Relaxed point defects in Ga2Sn2S5 (Pna21)

Each is one defect in a periodic cell, named by the atoms that it adds and removes. Nearby atoms may have rearranged, and its site needn't be the most stable one. Unless it was free, the lattice is the bulk crystal's, which may come from another functional.

One S vacancy (Ga16S39Sn16, charge +2), relaxed in r2SCAN:
71
Lattice="0 -12.656 0 0 -6.328 -10.9732 12.5543 -6.328 0" pbc="T T T"
Ga 8.554 -23.078 -10.953
Ga 8.51 -16.751 -10.962
Ga 2.274 -18.119 -10.93
Ga 2.274 -11.734 -10.934
Sn 6.189 -12.911 -10.767
Sn 6.028 -19.311 -10.664
Sn 12.276 -15.542 -10.673
S 0.062 -18.137 -10.314
S 6.301 -16.697 -10.287
S 6.361 -10.334 -10.318
S 0.076 -11.796 -10.238
S 9.989 -22.03 -9.498
S 3.585 -19.102 -9.353
S 9.862 -15.751 -9.397
Ga 3.478 -14.979 -9.367
S 3.633 -12.763 -9.374
Ga 9.223 -19.869 -9.174
Ga 9.163 -13.583 -9.098
Ga 2.903 -8.63 -9.114
S 7.091 -19.894 -8.298
S 7.009 -13.581 -8.3
S 0.731 -8.705 -8.255
Sn 6.787 -9.793 -7.669
Sn 6.774 -16.138 -7.648
Sn 0.461 -6.106 -7.642
S 10.411 -18.83 -7.478
S 4.012 -16.042 -7.489
S 10.362 -12.518 -7.468
Sn 0.416 -11.928 -7.549
S 4.117 -9.656 -7.478
S 9.696 -15.787 -5.667
S 3.37 -12.683 -5.709
S 9.672 -9.439 -5.699
S 3.366 -6.368 -5.669
Ga 10.275 -19.947 -5.458
Ga 3.968 -14.83 -5.479
Ga 3.989 -8.516 -5.485
Ga 10.219 -13.611 -5.449
Sn 6.541 -18.65 -5.189
Sn 6.515 -12.308 -5.214
Sn 0.277 -3.484 -5.174
Sn 0.265 -9.76 -5.08
S 6.172 -14.907 -4.864
S 12.49 -19.876 -4.829
S 12.457 -13.54 -4.819
S 6.192 -8.583 -4.842
S 8.943 -18.91 -3.897
S 2.657 -15.893 -3.908
S 8.913 -12.566 -3.892
S 2.649 -9.568 -3.912
Ga 3.368 -11.756 -3.65
Ga 9.605 -10.388 -3.657
Ga 9.604 -16.736 -3.625
Ga 3.376 -5.413 -3.624
S 5.51 -11.747 -2.821
S 11.788 -10.379 -2.831
S 5.525 -5.419 -2.803
S 11.782 -16.75 -2.717
Sn 12.099 -19.391 -2.202
Sn 5.77 -15.508 -2.217
Sn 12.064 -12.913 -2.219
Sn 5.782 -9.189 -2.244
S 8.444 -15.652 -2.005
S 2.179 -12.835 -2.007
S 8.423 -9.321 -2.009
S 2.145 -6.474 -1.992
S 9.12 -12.571 -0.23
S 2.78 -9.586 -0.248
S 9.11 -6.275 -0.178
S 2.875 -3.252 -0.18
Sn 12.206 -15.667 -0.118

One S vacancy (Ga16S39Sn16, charge -2), loosely relaxed in r2SCAN:
71
Lattice="0 -12.656 0 0 -6.328 -10.9732 12.5543 -6.328 0" pbc="T T T"
Ga 8.548 -23.107 -10.964
Ga 2.215 -11.747 -10.946
Sn 12.271 -15.522 -10.751
Sn 12.331 -21.818 -10.71
Sn 6.06 -19.312 -10.695
Sn 6.013 -12.935 -10.706
S 0.088 -18.077 -10.307
S 6.358 -16.716 -10.328
S 6.361 -10.369 -10.282
S 0.036 -11.755 -10.244
S 3.616 -19.078 -9.459
S 9.893 -22.071 -9.422
S 9.877 -15.747 -9.411
S 3.601 -12.746 -9.416
Ga 2.921 -14.936 -9.187
Ga 2.88 -8.579 -9.174
Ga 9.193 -19.901 -9.101
Ga 9.172 -13.576 -9.124
S 7.039 -19.872 -8.276
S 0.778 -14.963 -8.334
S 7.023 -13.555 -8.303
S 0.752 -8.557 -8.329
Sn 6.73 -16.099 -7.682
Sn 0.493 -6.006 -7.655
S 4.149 -15.886 -7.555
Sn 0.514 -12.426 -7.619
Sn 6.78 -9.76 -7.614
S 10.42 -18.892 -7.46
S 10.385 -12.536 -7.486
S 4.103 -9.593 -7.524
S 9.662 -15.783 -5.687
S 3.55 -12.516 -5.735
S 9.609 -9.47 -5.683
S 3.486 -6.331 -5.67
Ga 10.28 -13.633 -5.451
Ga 3.956 -8.503 -5.492
Ga 10.335 -20.034 -5.44
Ga 3.642 -14.821 -5.427
Sn 6.455 -12.374 -5.218
Sn 0.247 -9.824 -5.213
Sn 6.257 -18.578 -5.138
Sn 1.36 -3.601 -5.026
S 6.169 -8.561 -4.853
S 12.546 -19.913 -4.846
S 6.006 -14.93 -4.838
S 12.491 -13.583 -4.834
S 8.969 -18.946 -3.924
S 8.976 -12.604 -3.897
S 2.633 -9.511 -3.911
Ga 9.658 -16.802 -3.666
Ga 3.379 -11.667 -3.665
Ga 9.782 -10.455 -3.675
Ga 3.016 -5.195 -3.554
S 11.812 -16.725 -2.828
S 5.526 -11.706 -2.809
S 11.875 -10.419 -2.766
S 5.326 -5.371 -2.744
Sn 12.052 -19.311 -2.357
Sn 5.773 -15.516 -2.247
Sn 12.038 -12.942 -2.182
Sn 5.865 -9.171 -2.232
S 2.176 -12.805 -2.076
S 8.427 -15.73 -2.04
S 8.495 -9.396 -2.035
S 2.118 -6.626 -1.898
S 2.875 -9.574 -0.259
S 9.142 -12.621 -0.176
S 9.147 -6.282 -0.191
S 2.826 -3.257 -0.238
Ga 2.267 -11.723 -0.029
Ga 8.557 -10.454 -0.002

One S vacancy (Ga16S39Sn16, charge +1, atomic moments summing to 0.5 μB), relaxed in r2SCAN:
71
Lattice="0 -12.656 0 0 -6.328 -10.9732 12.5543 -6.328 0" pbc="T T T"
Ga 8.552 -23.157 -10.964
Ga 2.265 -17.981 -10.886
Ga 8.524 -16.802 -10.945
Sn 6.015 -19.324 -10.665
Sn 6.034 -12.976 -10.741
Sn 12.235 -15.509 -10.596
S 0.039 -18.139 -10.335
S 6.298 -16.725 -10.342
S 6.353 -10.384 -10.343
S 0.142 -11.759 -10.212
S 9.928 -22.11 -9.466
S 3.606 -19.008 -9.351
S 3.663 -12.611 -9.439
S 9.832 -15.794 -9.347
Ga 9.215 -19.946 -9.171
Ga 2.752 -14.673 -9.057
Ga 9.125 -13.619 -9.11
Ga 2.895 -8.53 -9.113
S 7.086 -19.886 -8.292
S 6.962 -13.582 -8.316
S 0.739 -8.582 -8.251
Sn 0.62 -12.81 -7.811
Sn 6.558 -16.113 -7.733
Sn 6.772 -9.793 -7.716
Sn 0.422 -6.045 -7.656
S 10.549 -19.002 -7.541
S 3.866 -15.871 -7.469
S 10.325 -12.551 -7.476
S 4.112 -9.587 -7.493
S 9.743 -15.838 -5.677
S 3.393 -12.624 -5.669
S 9.7 -9.5 -5.679
S 3.414 -6.31 -5.695
Ga 10.33 -20.009 -5.475
Ga 10.238 -13.654 -5.461
Ga 4.017 -8.469 -5.484
Ga 3.948 -14.787 -5.426
Sn 6.598 -18.636 -5.2
Sn 6.535 -12.315 -5.209
Sn 0.293 -9.825 -5.237
Sn 0.307 -3.518 -5.114
S 6.166 -14.9 -4.854
S 12.475 -13.552 -4.861
S 6.226 -8.569 -4.851
S 12.534 -19.921 -4.818
S 9.005 -18.948 -3.928
S 8.932 -12.62 -3.887
S 2.678 -9.492 -3.914
S 2.674 -15.86 -3.84
Ga 9.677 -16.774 -3.626
Ga 3.392 -11.659 -3.63
Ga 9.628 -10.443 -3.637
Ga 3.417 -5.377 -3.643
S 5.544 -11.728 -2.821
S 11.797 -10.412 -2.782
S 5.562 -5.415 -2.815
S 11.846 -16.773 -2.748
Sn 12.128 -12.948 -2.262
Sn 5.808 -9.17 -2.258
Sn 12.16 -19.378 -2.159
Sn 5.819 -15.517 -2.217
S 8.486 -15.709 -2.01
S 2.228 -12.721 -1.962
S 8.448 -9.366 -1.998
S 2.191 -6.411 -2
S 9.144 -12.62 -0.22
S 9.136 -6.337 -0.191
S 2.843 -3.102 -0.208
Sn 12.21 -15.665 -0.131
S 2.638 -9.418 -0.091
Ga 2.306 -5.267 0

One S vacancy (Ga16S39Sn16, charge -1, atomic moments summing to 0.6 μB), relaxed in r2SCAN:
71
Lattice="0 -12.656 0 0 -6.328 -10.9732 12.5543 -6.328 0" pbc="T T T"
Ga 8.583 -16.799 -10.97
Ga 8.554 -23.119 -10.939
Sn 12.294 -21.803 -10.688
Sn 6.052 -19.306 -10.676
Sn 12.282 -15.496 -10.712
Sn 6.003 -12.944 -10.698
S 0.072 -18.068 -10.316
S 6.377 -16.712 -10.329
S 0.059 -11.745 -10.291
S 6.358 -10.374 -10.28
S 9.889 -22.076 -9.392
S 3.613 -19.058 -9.429
S 9.888 -15.754 -9.399
S 3.589 -12.734 -9.415
Ga 2.896 -14.917 -9.153
Ga 2.892 -8.566 -9.154
Ga 9.189 -19.901 -9.099
Ga 9.163 -13.589 -9.125
S 7.037 -19.879 -8.264
S 0.75 -14.944 -8.307
S 7.009 -13.577 -8.304
S 0.747 -8.559 -8.325
Sn 6.705 -16.116 -7.67
Sn 0.513 -12.392 -7.664
Sn 0.459 -6.006 -7.693
Sn 6.764 -9.766 -7.608
S 10.417 -18.861 -7.473
S 4.087 -15.924 -7.505
S 10.369 -12.539 -7.491
S 4.085 -9.599 -7.492
S 9.643 -15.781 -5.683
S 3.462 -12.668 -5.671
S 9.63 -9.458 -5.728
S 3.462 -6.312 -5.71
Ga 10.327 -20.015 -5.472
Ga 10.269 -13.633 -5.456
Ga 3.957 -8.485 -5.467
Ga 3.716 -14.953 -5.347
Sn 6.394 -18.602 -5.153
Sn 6.432 -12.407 -5.219
Sn 0.249 -9.836 -5.213
Sn 1.028 -3.555 -5.073
S 12.545 -19.926 -4.845
S 6.042 -14.972 -4.803
S 12.485 -13.592 -4.846
S 6.172 -8.565 -4.842
S 8.97 -18.945 -3.929
S 8.965 -12.585 -3.911
S 2.634 -9.535 -3.913
Ga 9.655 -16.787 -3.659
Ga 9.772 -10.439 -3.721
Ga 3.158 -5.14 -3.688
Ga 3.368 -11.695 -3.644
S 11.93 -10.409 -2.887
S 11.811 -16.733 -2.829
S 5.521 -11.73 -2.811
S 5.369 -5.356 -2.786
Sn 12.052 -19.307 -2.309
Sn 5.812 -15.519 -2.179
Sn 12.096 -12.941 -2.22
Sn 5.89 -9.194 -2.218
S 8.457 -15.723 -2.009
S 2.166 -12.8 -2.037
S 8.536 -9.405 -2.037
S 2.163 -6.49 -2.006
S 9.153 -12.638 -0.181
S 2.868 -9.544 -0.229
S 9.138 -6.294 -0.191
S 2.852 -3.224 -0.223
Ga 2.268 -11.701 -0.006
Ga 2.247 -5.387 -0.004

One S vacancy (Ga16S39Sn16, charge -3, atomic moments summing to 0.5 μB), loosely relaxed in r2SCAN:
71
Lattice="0 -12.656 0 0 -6.328 -10.9732 12.5543 -6.328 0" pbc="T T T"
Sn 12.36 -21.833 -10.694
Sn 6.041 -19.331 -10.73
Sn 12.311 -15.484 -10.748
Sn 6.037 -12.956 -10.728
S 6.351 -16.735 -10.353
S 0.049 -11.734 -10.264
S 6.36 -10.39 -10.307
S 0.112 -18.059 -10.218
S 3.638 -19.114 -9.462
S 9.883 -22.051 -9.439
S 9.892 -15.72 -9.446
S 3.625 -12.759 -9.446
Ga 2.934 -14.94 -9.181
Ga 2.897 -8.623 -9.163
Ga 9.179 -19.882 -9.139
Ga 9.214 -13.543 -9.118
S 7.024 -19.893 -8.313
S 0.8 -14.929 -8.312
S 7.052 -13.555 -8.323
S 0.798 -8.561 -8.281
Sn 6.747 -16.11 -7.707
S 4.189 -15.922 -7.59
Sn 0.501 -12.39 -7.632
Sn 6.828 -9.789 -7.627
S 4.148 -9.7 -7.566
S 10.385 -18.843 -7.518
S 10.423 -12.508 -7.478
Sn 0.599 -5.966 -7.46
S 9.676 -15.75 -5.684
S 3.554 -12.618 -5.73
S 9.655 -9.394 -5.669
S 3.457 -6.466 -5.702
Ga 10.274 -19.909 -5.453
Ga 3.966 -8.623 -5.536
Ga 3.741 -14.942 -5.391
Ga 10.275 -13.59 -5.449
Sn 6.219 -18.641 -5.197
Sn 6.442 -12.384 -5.238
Sn 0.195 -9.836 -5.197
S 12.441 -19.588 -4.904
S 6.135 -14.949 -4.876
S 6.18 -8.626 -4.875
S 12.47 -13.549 -4.802
Sn 1.47 -3.485 -4.714
S 8.871 -18.879 -3.94
S 8.939 -12.554 -3.924
S 2.641 -9.596 -3.93
Ga 9.631 -16.758 -3.659
Ga 3.358 -11.755 -3.675
Ga 9.73 -10.4 -3.658
Ga 3.072 -5.271 -3.599
S 11.767 -16.665 -2.773
S 5.51 -11.755 -2.817
S 5.375 -5.449 -2.776
S 11.736 -10.422 -2.609
Sn 12.038 -19.273 -2.387
Sn 5.732 -15.566 -2.311
Sn 5.783 -9.2 -2.247
Sn 11.994 -12.934 -2.121
S 8.395 -15.689 -2.042
S 2.146 -12.829 -2.048
S 8.41 -9.35 -2.043
S 2.1 -6.65 -1.915
S 2.874 -9.594 -0.253
S 9.14 -12.591 -0.208
S 9.167 -6.258 -0.193
S 2.839 -3.275 -0.24
Ga 8.546 -16.761 -0.01
Ga 2.255 -11.74 -0.003
Ga 8.551 -10.424 -0.027
Ga 2.229 -5.439 -0.003

One Ga vacancy (Ga15S40Sn16, charge -3), loosely relaxed in r2SCAN:
71
Lattice="0 -12.656 0 0 -6.328 -10.9732 12.5543 -6.328 0" pbc="T T T"
Ga 8.539 -23.111 -10.93
Ga 8.545 -16.785 -10.933
Ga 2.308 -11.648 -10.948
Sn 6.036 -19.326 -10.673
Sn 12.281 -15.491 -10.706
Sn 0.522 -15.382 -10.54
Sn 5.675 -13.034 -10.515
S 0.159 -18.034 -10.379
S 6.335 -16.735 -10.323
S 0.076 -11.734 -10.341
S 6.303 -10.408 -10.345
S 9.808 -22.089 -9.37
S 3.642 -19.093 -9.431
S 9.876 -15.712 -9.407
S 3.446 -12.732 -9.388
Ga 9.116 -13.547 -9.158
Ga 9.183 -19.939 -9.103
Ga 2.908 -8.586 -9.15
S 7.005 -19.861 -8.28
S 6.999 -13.524 -8.273
S 0.757 -8.543 -8.316
S 0.68 -15.1 -7.999
Sn 6.82 -9.792 -7.798
Sn 0.483 -5.967 -7.795
Sn 0.642 -12.601 -7.682
Sn 6.618 -16.132 -7.613
S 10.392 -18.837 -7.509
S 4.153 -15.903 -7.531
S 10.389 -12.537 -7.511
S 4.121 -9.638 -7.518
S 9.703 -15.757 -5.664
S 3.458 -12.721 -5.697
S 3.422 -6.385 -5.71
Ga 4.058 -14.925 -5.557
S 9.7 -9.44 -5.649
Ga 10.271 -19.919 -5.506
Ga 10.302 -13.595 -5.456
Ga 4.006 -8.552 -5.49
Sn 0.226 -3.467 -5.335
Sn 6.472 -18.681 -5.222
Sn 6.49 -12.295 -5.199
Sn 0.21 -9.798 -5.234
S 12.468 -19.874 -4.827
S 6.255 -14.873 -4.788
S 12.474 -13.56 -4.776
S 6.175 -8.587 -4.774
S 2.678 -15.89 -3.979
S 2.653 -9.586 -3.952
S 8.941 -18.894 -3.937
S 8.94 -12.55 -3.929
Ga 3.342 -11.763 -3.666
Ga 3.347 -5.393 -3.673
Ga 9.657 -16.733 -3.627
Ga 9.66 -10.39 -3.591
S 11.808 -16.721 -2.809
S 5.476 -11.756 -2.789
S 11.79 -10.406 -2.766
S 5.497 -5.418 -2.832
Sn 12.048 -19.27 -2.187
Sn 5.78 -15.528 -2.218
S 2.154 -12.895 -2.077
S 8.429 -15.693 -2
Sn 12.05 -12.928 -2.041
S 8.393 -9.37 -1.981
Sn 5.661 -9.224 -2.044
S 2.167 -6.431 -2.013
S 9.16 -12.609 -0.171
S 2.951 -9.631 -0.242
S 9.209 -6.252 -0.204
S 2.821 -3.144 -0.249
Ga 2.375 -11.733 -0.094

One Ga vacancy (Ga15S40Sn16, charge -2, atomic moments summing to 0.7 μB), loosely relaxed in r2SCAN:
71
Lattice="0 -12.656 0 0 -6.328 -10.9732 12.5543 -6.328 0" pbc="T T T"
Ga 8.544 -23.108 -10.953
Ga 8.542 -16.785 -10.935
Ga 2.318 -11.642 -10.932
Sn 6.039 -19.323 -10.681
Sn 12.278 -15.491 -10.698
Sn 5.663 -13.042 -10.532
Sn 0.47 -15.482 -10.406
S 0.073 -11.737 -10.351
S 6.309 -10.405 -10.364
S 0.134 -18.074 -10.347
S 6.333 -16.736 -10.319
S 9.847 -22.079 -9.412
S 3.634 -19.074 -9.423
S 9.877 -15.721 -9.408
S 3.442 -12.734 -9.374
Ga 9.111 -13.557 -9.169
Ga 9.183 -19.938 -9.117
Ga 2.91 -8.576 -9.148
S 7.009 -19.875 -8.291
S 6.993 -13.529 -8.291
S 0.749 -8.557 -8.312
S 0.592 -15.114 -7.925
Sn 6.812 -9.808 -7.828
Sn 0.594 -12.566 -7.674
Sn 0.453 -6.015 -7.711
Sn 6.6 -16.133 -7.634
S 10.379 -18.83 -7.506
S 4.131 -15.91 -7.531
S 10.369 -12.545 -7.504
S 4.123 -9.638 -7.524
S 9.714 -15.781 -5.672
S 3.442 -12.712 -5.7
S 9.762 -9.455 -5.664
S 3.433 -6.385 -5.714
Ga 4.046 -14.912 -5.567
Ga 10.267 -19.914 -5.501
Ga 10.287 -13.617 -5.461
Ga 4.012 -8.552 -5.497
Sn 0.238 -3.419 -5.265
Sn 6.488 -18.656 -5.241
Sn 6.502 -12.305 -5.221
Sn 0.226 -9.812 -5.211
S 12.474 -19.853 -4.818
S 6.24 -14.871 -4.797
S 12.473 -13.569 -4.788
S 6.199 -8.584 -4.805
S 2.661 -15.885 -3.976
S 8.944 -18.898 -3.932
S 8.942 -12.569 -3.924
S 2.668 -9.572 -3.941
Ga 3.37 -11.747 -3.668
Ga 3.362 -5.39 -3.681
Ga 9.659 -16.733 -3.625
Ga 9.658 -10.414 -3.611
S 5.509 -5.405 -2.853
S 11.814 -16.703 -2.781
S 5.508 -11.74 -2.808
S 11.81 -10.422 -2.791
Sn 12.059 -19.242 -2.154
Sn 5.786 -15.514 -2.224
Sn 5.74 -9.186 -2.158
S 2.171 -12.872 -2.07
Sn 12.121 -12.942 -2.056
S 8.43 -15.681 -2.014
S 8.426 -9.362 -1.997
S 2.2 -6.429 -2.008
S 9.151 -12.608 -0.184
S 2.826 -9.591 -0.211
S 9.216 -6.249 -0.21
S 2.808 -3.134 -0.245
Ga 2.351 -11.741 -0.076

One Sn vacancy (Ga16S40Sn15, charge -2), loosely relaxed in r2SCAN:
71
Lattice="0 -12.656 0 0 -6.328 -10.9732 12.5543 -6.328 0" pbc="T T T"
Ga 2.237 -18.005 -10.958
Sn 12.281 -15.531 -10.854
Ga 2.267 -11.696 -10.948
Sn 6.004 -19.337 -10.69
Sn 6.023 -12.982 -10.684
Sn 12.307 -21.797 -10.642
S 0.06 -18.062 -10.282
S 6.341 -16.742 -10.322
S 0.08 -11.749 -10.295
S 6.342 -10.406 -10.289
S 9.893 -15.757 -9.46
S 9.859 -22.081 -9.404
S 3.583 -19.06 -9.417
S 3.605 -12.738 -9.393
Ga 9.167 -19.908 -9.136
Ga 2.878 -14.902 -9.096
Ga 9.176 -13.594 -9.143
Ga 2.852 -8.568 -9.11
S 7.015 -19.894 -8.294
S 7.029 -13.599 -8.294
S 0.713 -8.523 -8.325
S 0.758 -14.945 -8.235
Sn 6.759 -16.146 -7.692
Sn 0.492 -12.396 -7.575
Sn 6.772 -9.786 -7.648
Sn 0.478 -5.998 -7.647
S 10.375 -18.861 -7.516
S 4.12 -15.968 -7.481
S 10.364 -12.547 -7.498
S 4.093 -9.604 -7.478
S 9.705 -15.802 -5.67
S 3.446 -12.725 -5.684
S 9.594 -9.422 -5.677
S 3.406 -6.351 -5.653
Ga 10.344 -19.985 -5.487
Ga 10.293 -13.635 -5.464
Ga 3.975 -8.509 -5.457
Ga 4.027 -14.893 -5.439
Sn 6.608 -12.315 -5.184
Sn 0.211 -9.827 -5.182
Sn 6.585 -18.652 -5.149
S 12.509 -19.744 -4.935
S 6.277 -14.898 -4.867
S 12.473 -13.56 -4.814
S 6.19 -8.587 -4.835
S 8.972 -18.916 -3.922
S 8.979 -12.565 -3.916
S 2.666 -9.575 -3.907
S 2.881 -15.842 -3.756
Ga 3.391 -11.739 -3.659
Ga 9.772 -10.391 -3.66
Ga 9.658 -16.741 -3.603
Ga 3.4 -5.377 -3.614
S 11.809 -16.703 -2.77
S 5.541 -11.769 -2.817
S 5.573 -5.504 -2.765
S 11.818 -10.391 -2.735
Sn 12.097 -19.322 -2.438
Sn 5.607 -15.559 -2.312
Sn 12.031 -12.862 -2.171
Sn 5.796 -9.207 -2.216
S 8.4 -15.699 -2.021
S 2.171 -12.769 -2.02
S 8.417 -9.384 -2.037
S 2.178 -6.449 -1.997
S 9.108 -12.633 -0.214
S 2.867 -9.526 -0.177
S 9.115 -6.289 -0.203
S 2.877 -3.209 -0.179
Ga 8.533 -16.776 -0.008
Ga 8.543 -10.463 -0.021

One Sn vacancy (Ga16S40Sn15, charge -1, atomic moments summing to 0.7 μB), loosely relaxed in r2SCAN:
71
Lattice="0 -12.656 0 0 -6.328 -10.9732 12.5543 -6.328 0" pbc="T T T"
Ga 2.254 -17.995 -10.959
Sn 12.269 -15.533 -10.861
Ga 2.28 -11.691 -10.927
Sn 12.288 -21.797 -10.684
Sn 5.999 -19.34 -10.697
Sn 6.03 -12.98 -10.686
S 0.052 -18.056 -10.321
S 6.34 -16.746 -10.327
S 0.072 -11.76 -10.288
S 6.342 -10.402 -10.295
S 9.909 -15.764 -9.469
S 9.88 -22.084 -9.418
S 3.58 -19.045 -9.41
S 3.605 -12.722 -9.373
Ga 9.161 -19.916 -9.141
Ga 2.878 -14.884 -9.096
Ga 9.168 -13.604 -9.14
Ga 2.844 -8.551 -9.107
S 7.013 -19.906 -8.304
S 0.726 -14.941 -8.276
S 7.024 -13.608 -8.296
S 0.681 -8.514 -8.337
Sn 6.732 -16.155 -7.702
Sn 6.751 -9.797 -7.662
Sn 0.433 -5.997 -7.672
Sn 0.409 -12.44 -7.555
S 10.338 -18.875 -7.481
S 4.094 -15.968 -7.482
S 10.343 -12.545 -7.484
S 4.075 -9.6 -7.485
S 9.736 -15.807 -5.671
S 3.444 -12.71 -5.702
S 9.603 -9.447 -5.662
S 3.409 -6.334 -5.662
Ga 3.984 -8.49 -5.467
Ga 10.322 -20.006 -5.445
Ga 4.02 -14.879 -5.444
Ga 10.279 -13.631 -5.445
Sn 6.612 -12.317 -5.181
Sn 0.228 -9.803 -5.207
Sn 6.595 -18.66 -5.15
S 12.514 -19.804 -4.927
S 6.272 -14.901 -4.875
S 12.47 -13.544 -4.779
S 6.194 -8.591 -4.84
S 8.979 -18.927 -3.883
S 8.978 -12.585 -3.881
S 2.663 -9.567 -3.927
S 2.888 -15.832 -3.749
Ga 3.406 -11.726 -3.678
Ga 9.661 -16.747 -3.604
Ga 9.757 -10.406 -3.641
Ga 3.421 -5.363 -3.622
S 11.834 -16.704 -2.789
S 5.545 -11.758 -2.819
S 5.587 -5.499 -2.769
S 11.818 -10.42 -2.696
Sn 12.17 -19.279 -2.431
Sn 5.62 -15.553 -2.329
Sn 5.808 -9.199 -2.222
Sn 12.122 -12.846 -2.14
S 8.42 -15.695 -2.022
S 2.203 -12.766 -2.021
S 8.432 -9.383 -2.026
S 2.214 -6.447 -1.982
S 9.129 -12.64 -0.216
S 2.835 -9.503 -0.184
S 9.111 -6.298 -0.202
S 2.834 -3.194 -0.18
Ga 8.533 -16.781 -0.013
Ga 8.544 -10.477 -0.018

One interstitial S atom (Ga16S41Sn16, charge -2), loosely relaxed in r2SCAN:
73
Lattice="0 -12.656 0 0 -6.328 -10.9732 12.5543 -6.328 0" pbc="T T T"
Ga 8.524 -23.084 -10.957
Sn 6.106 -19.465 -10.763
Sn 12.274 -15.489 -10.783
S 5.575 -13.754 -10.833
Sn 12.41 -21.772 -10.396
S 12.473 -18.042 -10.404
S 6.363 -10.073 -10.352
S 0.101 -18.078 -10.308
S 6.368 -16.9 -10.34
Ga 3.907 -14.816 -9.779
S 3.639 -19.102 -9.48
S 9.914 -15.755 -9.543
S 9.833 -22.065 -9.371
Ga 9.253 -13.576 -9.187
S 2.854 -12.838 -9.181
Ga 2.882 -8.584 -9.176
Ga 9.164 -19.891 -9.101
Sn 5.562 -12.203 -8.891
S 6.989 -19.79 -8.305
S 0.75 -8.616 -8.349
S 0.55 -15.087 -7.974
S 7.489 -13.835 -7.795
S 4.247 -15.879 -7.72
Sn 0.578 -6.059 -7.712
Sn 6.863 -16.345 -7.645
Sn 0.532 -12.536 -7.642
S 10.525 -12.529 -7.555
Sn 6.806 -9.624 -7.603
S 10.275 -18.782 -7.483
S 4.113 -9.566 -7.519
S 9.724 -15.807 -5.695
S 3.326 -12.741 -5.746
S 9.65 -9.444 -5.697
S 3.417 -6.397 -5.707
Ga 4.01 -14.889 -5.616
Ga 10.22 -19.917 -5.509
Ga 10.312 -13.634 -5.542
Ga 3.997 -8.55 -5.46
Sn 0.116 -3.5 -5.412
Sn 6.495 -18.654 -5.179
Sn 6.544 -12.399 -5.23
Sn 0.209 -9.859 -5.222
S 6.17 -14.985 -4.865
S 6.209 -8.604 -4.854
S 12.404 -19.915 -4.815
S 12.487 -13.606 -4.827
S 2.647 -15.929 -4.101
S 8.942 -12.611 -3.999
S 8.92 -18.91 -3.904
S 2.679 -9.638 -3.946
Ga 3.359 -11.828 -3.671
Ga 9.632 -10.438 -3.654
Ga 3.361 -5.408 -3.676
Ga 9.66 -16.745 -3.636
S 11.798 -16.737 -2.792
S 5.487 -11.91 -2.821
S 11.742 -10.441 -2.796
S 5.489 -5.498 -2.819
Sn 11.974 -19.284 -2.186
Sn 5.728 -15.607 -2.185
Sn 12.001 -12.955 -2.127
S 2.102 -12.862 -2.055
S 8.375 -9.399 -2.055
Sn 5.692 -9.308 -2.122
S 8.408 -15.704 -2.045
S 2.128 -6.464 -2.043
S 2.787 -9.616 -0.385
S 9.124 -12.684 -0.224
S 9.14 -6.235 -0.192
S 2.887 -3.272 -0.227
Ga 8.544 -10.508 -0.064
Ga 2.287 -11.77 -0.038
Ga 2.133 -5.377 -0.036

One interstitial S atom (Ga16S41Sn16, charge -1, atomic moments summing to 0.7 μB), loosely relaxed in r2SCAN:
73
Lattice="0 -12.656 0 0 -6.328 -10.9732 12.5543 -6.328 0" pbc="T T T"
Ga 8.538 -23.071 -10.968
S 5.557 -13.873 -10.962
Sn 6.063 -19.454 -10.719
Sn 12.285 -15.501 -10.738
Sn 12.402 -21.774 -10.423
S 12.527 -18.08 -10.372
S 6.336 -10.062 -10.394
S 0.054 -18.097 -10.296
S 6.37 -16.923 -10.313
Ga 3.876 -14.824 -9.754
S 3.611 -19.092 -9.467
S 9.898 -15.755 -9.479
S 9.811 -22.079 -9.357
Ga 9.244 -13.571 -9.166
Sn 5.676 -12.206 -9.231
Ga 2.89 -8.591 -9.159
Ga 9.168 -19.9 -9.106
S 3.051 -12.731 -9.128
S 7 -19.811 -8.272
S 0.757 -8.619 -8.315
S 0.61 -15.036 -8.026
S 7.349 -13.729 -7.865
Sn 6.83 -16.322 -7.657
S 4.225 -15.914 -7.721
Sn 0.551 -6.058 -7.698
Sn 0.487 -12.509 -7.638
S 10.282 -18.79 -7.478
S 10.485 -12.534 -7.528
S 4.135 -9.621 -7.533
Sn 6.849 -9.617 -7.484
S 9.715 -15.795 -5.696
S 3.353 -12.747 -5.738
S 9.644 -9.446 -5.686
S 3.418 -6.421 -5.711
Ga 4.003 -14.899 -5.622
Ga 10.225 -19.924 -5.498
Ga 10.313 -13.63 -5.505
Ga 3.978 -8.579 -5.493
Sn 0.146 -3.482 -5.404
Sn 6.525 -18.627 -5.186
Sn 6.54 -12.398 -5.193
Sn 0.214 -9.847 -5.212
S 6.18 -14.99 -4.893
S 6.215 -8.612 -4.899
S 12.412 -19.896 -4.813
S 12.492 -13.589 -4.815
S 2.651 -15.948 -4.105
S 8.943 -12.604 -3.971
S 8.921 -18.902 -3.905
S 2.69 -9.647 -3.941
Ga 3.346 -11.847 -3.663
Ga 3.358 -5.435 -3.675
Ga 9.652 -16.73 -3.636
Ga 9.643 -10.432 -3.635
S 11.784 -16.736 -2.79
S 5.478 -11.957 -2.793
S 11.764 -10.433 -2.807
S 5.501 -5.501 -2.844
Sn 11.971 -19.286 -2.177
Sn 5.734 -15.608 -2.244
Sn 5.72 -9.354 -2.235
Sn 12.022 -12.954 -2.13
S 8.406 -15.678 -2.042
S 2.087 -12.86 -2.037
S 8.38 -9.398 -2.032
S 2.15 -6.471 -2.012
S 2.705 -9.586 -0.355
S 9.139 -12.674 -0.213
S 9.063 -6.25 -0.179
S 2.868 -3.236 -0.228
Ga 2.238 -11.759 -0.018
Ga 8.55 -10.508 -0.029
Ga 2.181 -5.356 -0.012
